Relaxed structures: P63/mmc Ta2AlC(0001) on P63mc AlN(0001)A

4 cells of Ta2AlC(0001) on 4 of AlN(0001)A, with [2-1-10] along [11-20]; the film is strained by +1.1% and +1.1% in the plane and −0.6% along its normal. The learned potential PET-MAD placed the film on the substrate, for up to three pairs of terminations. DFT then relaxed up to 6 Å on each side of the interface, with the rest of the substrate held and the rest of the film rigid, and the same atoms of each slab alone.

The interface (44 Al, 8 C, 36 N and 16 Ta atoms), relaxed in r2SCAN+rVV10:
104
Lattice="6.2031 0 0 -3.1016 5.3721 0 0 0 48" pbc="T T F"
N 1.55 0.866 6.717
N -0.026 3.592 6.716
N 3.122 3.594 6.713
Al 0.213 1.912 7.25
Al 2.885 1.915 7.248
Al 1.548 4.227 7.249
Al -1.552 4.475 7.163
N -0.023 1.776 9.104
N 3.123 1.777 9.102
N -1.551 4.476 9.132
N 1.55 4.501 9.103
Al 1.55 0.866 9.678
Al 4.651 0.894 9.704
Al -0.026 3.595 9.678
Al 3.126 3.595 9.678
N 1.551 0.895 11.575
N 4.652 0.895 11.575
N 0 3.581 11.575
N 3.102 3.581 11.575
Al 0 1.791 12.163
Al 3.102 1.791 12.163
Al -1.551 4.477 12.163
Al 1.551 4.477 12.163
N 0 1.791 14.061
N 3.102 1.791 14.061
N -1.551 4.477 14.061
N 1.551 4.477 14.061
Al 1.551 0.895 14.649
Al 4.652 0.895 14.649
Al 0 3.581 14.649
Al 3.102 3.581 14.649
N 1.551 0.895 16.547
N 4.652 0.895 16.547
N 0 3.581 16.547
N 3.102 3.581 16.547
Al 0 1.791 17.135
Al 3.102 1.791 17.135
Al -1.551 4.477 17.135
Al 1.551 4.477 17.135
N 0 1.791 19.033
N 3.102 1.791 19.033
N -1.551 4.477 19.033
N 1.551 4.477 19.033
Al 1.551 0.895 19.621
Al 4.652 0.895 19.621
Al 0 3.581 19.621
Al 3.102 3.581 19.621
N 1.551 0.895 21.518
N 4.652 0.895 21.518
N 0 3.581 21.518
N 3.102 3.581 21.518
Al 0 1.791 22.107
Al 3.102 1.791 22.107
Al -1.551 4.477 22.107
Al 1.551 4.477 22.107
N -0.001 1.791 24.024
N 3.101 1.802 24.004
N -1.561 4.471 24.004
N 1.559 4.472 24.004
Al 1.567 0.886 24.578
Al 4.635 0.886 24.578
Al -0.001 3.6 24.578
Al 3.1 3.582 24.63
N 1.573 0.882 26.466
N 4.629 0.884 26.466
N -0.002 3.607 26.466
N 3.099 3.582 26.582
Al 0 1.79 26.895
Al 3.101 1.762 27.17
Al -1.527 4.491 27.17
Al 1.522 4.493 27.165
N 0 1.789 28.701
Ta 1.545 0.898 29.768
Ta 4.662 0.894 29.763
Ta 0.005 3.572 29.763
Ta 3.102 3.579 29.8
C 0.004 0.002 31.004
C -1.549 2.684 31
C 1.55 2.679 31.004
C 0 5.371 31.024
Ta -0.002 1.791 32.242
Ta 3.103 1.791 32.237
Ta -1.552 4.473 32.237
Ta 1.556 4.473 32.235
Al 1.556 0.891 34.457
Al 4.658 0.891 34.457
Al 0.005 3.577 34.457
Al 3.107 3.577 34.457
Ta 0.005 1.786 36.672
Ta 3.107 1.786 36.672
Ta -1.545 4.472 36.672
Ta 1.556 4.472 36.672
C -1.545 2.681 37.924
C 1.557 2.681 37.924
C -3.095 5.367 37.924
C 0.006 5.367 37.924
Ta 1.555 0.891 39.161
Ta 4.656 0.891 39.161
Ta 0.004 3.577 39.161
Ta 3.105 3.577 39.161
Al 0.007 1.781 41.371
Al 3.108 1.781 41.371
Al -1.544 4.467 41.371
Al 1.558 4.467 41.371

The strained slab of P63/mmc Ta2AlC(0001) alone (8 Al, 8 C and 16 Ta atoms), relaxed in r2SCAN+rVV10:
32
Lattice="6.2031 0 0 -3.1016 5.3721 0 0 0 25.6" pbc="T T F"
Ta 1.536 0.895 7.037
Ta 4.637 0.895 7.037
Ta -0.015 3.581 7.037
Ta 3.086 3.581 7.037
C 3.087 0 8.215
C 6.189 0 8.215
C 1.536 2.686 8.215
C 4.638 2.686 8.215
Ta -0.013 1.79 9.473
Ta 3.088 1.79 9.473
Ta -1.564 4.476 9.473
Ta 1.537 4.476 9.473
Al 1.54 0.892 11.695
Al 4.641 0.892 11.695
Al -0.011 3.578 11.695
Al 3.091 3.578 11.695
Ta -0.011 1.788 13.911
Ta 3.091 1.788 13.911
Ta -1.562 4.474 13.911
Ta 1.54 4.474 13.911
C 1.541 2.683 15.162
C 4.642 2.683 15.162
C -0.01 5.369 15.162
C 3.091 5.369 15.162
Ta 1.538 0.893 16.4
Ta 4.64 0.893 16.4
Ta -0.012 3.579 16.4
Ta 3.089 3.579 16.4
Al -0.009 1.782 18.61
Al 3.092 1.782 18.61
Al -1.56 4.468 18.61
Al 1.542 4.468 18.61

The interface (44 Al, 8 C, 36 N and 16 Ta atoms), relaxed in r2SCAN+rVV10:
104
Lattice="6.2031 0 0 -3.1016 5.3721 0 0 0 48" pbc="T T F"
Al 4.652 2.683 6.672
N 4.652 1.018 7.513
N -0.111 3.517 7.517
N 3.21 3.516 7.516
N 1.548 0.893 7.758
Al 1.549 4.474 7.915
Al 0.085 1.739 8.274
Al 3.015 1.738 8.274
Al -1.552 4.575 8.274
N 1.549 4.475 9.931
N -0.009 1.795 10.137
N 3.11 1.794 10.138
N -1.552 4.465 10.138
Al 1.55 0.893 10.691
Al 4.651 0.88 10.674
Al 0.01 3.589 10.674
Al 3.088 3.586 10.671
N 1.551 0.895 12.568
N 4.652 0.895 12.568
N 0 3.581 12.568
N 3.102 3.581 12.568
Al 0 1.791 13.156
Al 3.102 1.791 13.156
Al -1.551 4.477 13.156
Al 1.551 4.477 13.156
N 0 1.791 15.053
N 3.102 1.791 15.053
N -1.551 4.477 15.053
N 1.551 4.477 15.053
Al 1.551 0.895 15.642
Al 4.652 0.895 15.642
Al 0 3.581 15.642
Al 3.102 3.581 15.642
N 1.551 0.895 17.539
N 4.652 0.895 17.539
N 0 3.581 17.539
N 3.102 3.581 17.539
Al 0 1.791 18.128
Al 3.102 1.791 18.128
Al -1.551 4.477 18.128
Al 1.551 4.477 18.128
N 0 1.791 20.025
N 3.102 1.791 20.025
N -1.551 4.477 20.025
N 1.551 4.477 20.025
Al 1.551 0.895 20.614
Al 4.652 0.895 20.614
Al 0 3.581 20.614
Al 3.102 3.581 20.614
N 1.551 0.895 22.511
N 4.652 0.895 22.511
N 0 3.581 22.511
N 3.102 3.581 22.511
Al -0.009 1.796 23.104
Al 3.111 1.796 23.104
Al -1.551 4.466 23.104
Al 1.551 4.477 23.092
N -0.012 1.797 25.008
N 3.113 1.797 25.008
N -1.551 4.463 25.008
N 1.55 4.477 24.963
Al 1.551 0.895 25.479
Al 4.653 0.849 25.63
Al 0.04 3.604 25.63
Al 3.061 3.605 25.629
N 1.551 0.895 27.374
N 4.652 0.9 27.496
N -0.004 3.579 27.496
N 3.105 3.58 27.495
Al -0.003 1.793 27.765
Al 3.106 1.794 27.764
Al -1.551 4.472 27.764
Ta 4.653 0.855 29.793
Ta 0.036 3.601 29.793
Ta 3.064 3.603 29.792
Ta 1.55 0.896 29.858
C 4.65 2.688 31.011
C 1.549 2.7 31.083
C 0.012 5.365 31.081
C 3.089 5.366 31.083
Ta -0.008 1.796 32.291
Ta 3.105 1.796 32.288
Ta -1.553 4.471 32.288
Ta 1.55 4.477 32.319
Al 1.552 0.895 34.514
Al 4.654 0.895 34.514
Al 0.002 3.581 34.514
Al 3.103 3.581 34.514
Ta 0.002 1.79 36.73
Ta 3.103 1.79 36.73
Ta -1.549 4.476 36.73
Ta 1.552 4.476 36.73
C -1.548 2.685 37.981
C 1.553 2.685 37.981
C -3.099 5.371 37.981
C 0.002 5.371 37.981
Ta 1.551 0.895 39.218
Ta 4.652 0.895 39.218
Ta 0 3.581 39.218
Ta 3.102 3.581 39.218
Al 0.003 1.784 41.429
Al 3.105 1.784 41.429
Al -1.548 4.47 41.429
Al 1.554 4.47 41.429

The interface (44 Al, 8 C, 36 N and 16 Ta atoms), relaxed in r2SCAN+rVV10:
104
Lattice="6.2031 0 0 -3.1016 5.3721 0 0 0 48" pbc="T T F"
N 1.55 0.866 6.785
N -0.026 3.592 6.785
N 3.122 3.594 6.782
Al -1.552 4.475 7.232
Al 0.213 1.912 7.318
Al 2.885 1.915 7.317
Al 1.548 4.227 7.317
N -0.023 1.776 9.172
N 3.123 1.777 9.171
N -1.551 4.476 9.2
N 1.55 4.501 9.171
Al 1.55 0.866 9.746
Al -0.026 3.595 9.746
Al 3.126 3.595 9.746
Al 4.651 0.894 9.772
N 1.551 0.895 11.643
N 4.652 0.895 11.643
N 0 3.581 11.643
N 3.102 3.581 11.643
Al 0 1.791 12.232
Al 3.102 1.791 12.232
Al -1.551 4.477 12.232
Al 1.551 4.477 12.232
N 0 1.791 14.129
N 3.102 1.791 14.129
N -1.551 4.477 14.129
N 1.551 4.477 14.129
Al 1.551 0.895 14.718
Al 4.652 0.895 14.718
Al 0 3.581 14.718
Al 3.102 3.581 14.718
N 1.551 0.895 16.615
N 4.652 0.895 16.615
N 0 3.581 16.615
N 3.102 3.581 16.615
Al 0 1.791 17.204
Al 3.102 1.791 17.204
Al -1.551 4.477 17.204
Al 1.551 4.477 17.204
N 0 1.791 19.101
N 3.102 1.791 19.101
N -1.551 4.477 19.101
N 1.551 4.477 19.101
Al 1.551 0.895 19.689
Al 4.652 0.895 19.689
Al 0 3.581 19.689
Al 3.102 3.581 19.689
N 1.551 0.895 21.587
N 4.652 0.895 21.587
N 0 3.581 21.587
N 3.102 3.581 21.587
Al 0 1.791 22.175
Al 3.102 1.791 22.175
Al -1.551 4.477 22.175
Al 1.551 4.477 22.175
N 0.001 1.79 24.071
N 3.1 1.786 24.079
N -1.549 4.479 24.079
N 1.544 4.48 24.077
Al 3.097 3.582 24.646
Al 1.546 0.897 24.666
Al 4.657 0.899 24.662
Al -0.002 3.575 24.662
N 3.09 3.583 26.531
N 1.537 0.901 26.578
N 4.669 0.907 26.569
N -0.004 3.562 26.569
Al 0.001 1.791 27.206
Al 3.105 1.782 27.169
Al -1.548 4.474 27.169
Al 1.53 4.487 27.171
N 0.012 1.792 29.157
Al 1.645 2.748 29.706
Al 4.571 2.748 29.688
Al 3.108 5.272 29.707
Al 0.031 5.367 29.673
Ta 0.018 1.792 31.895
Ta 3.123 1.786 31.919
Ta -1.524 4.48 31.92
Ta 1.566 4.48 31.92
C 1.549 0.909 33.145
C 4.685 0.91 33.147
C 0.014 3.564 33.147
C 3.118 3.584 33.146
Ta 0.012 0.008 34.39
Ta 3.111 0.007 34.379
Ta -1.539 2.691 34.395
Ta 1.561 2.69 34.39
Al 0.011 1.795 36.601
Al 3.113 1.795 36.601
Al -1.54 4.481 36.601
Al 1.562 4.481 36.601
Ta 0.013 0.008 38.802
Ta 3.114 0.008 38.802
Ta -1.538 2.694 38.802
Ta 1.563 2.694 38.802
C 1.564 0.905 40.036
C 4.665 0.905 40.036
C 0.013 3.591 40.036
C 3.115 3.591 40.036
Ta 0.012 1.799 41.306
Ta 3.114 1.799 41.306
Ta -1.538 4.485 41.306
Ta 1.563 4.485 41.306

The strained slab of P63/mmc Ta2AlC(0001) alone (8 Al, 8 C and 16 Ta atoms), relaxed in r2SCAN+rVV10:
32
Lattice="6.2031 0 0 -3.1016 5.3721 0 0 0 25.6" pbc="T T F"
Al -1.544 2.684 7.007
Al 1.558 2.684 7.007
Al -3.094 5.37 7.007
Al 0.007 5.37 7.007
Ta 0.007 1.789 9.211
Ta 3.109 1.789 9.211
Ta -1.543 4.475 9.211
Ta 1.558 4.475 9.211
C 1.556 0.895 10.454
C 4.657 0.895 10.454
C 0.005 3.581 10.454
C 3.107 3.581 10.454
Ta 0.003 0.001 11.702
Ta 3.104 0.001 11.702
Ta -1.548 2.687 11.702
Ta 1.554 2.687 11.702
Al 0.002 1.79 13.905
Al 3.104 1.79 13.905
Al -1.548 4.476 13.905
Al 1.553 4.476 13.905
Ta 0.004 0.003 16.106
Ta 3.105 0.003 16.106
Ta -1.547 2.689 16.106
Ta 1.555 2.689 16.106
C 1.555 0.899 17.34
C 4.657 0.899 17.34
C 0.004 3.585 17.34
C 3.106 3.585 17.34
Ta 0.004 1.794 18.609
Ta 3.105 1.794 18.609
Ta -1.547 4.48 18.609
Ta 1.554 4.48 18.609
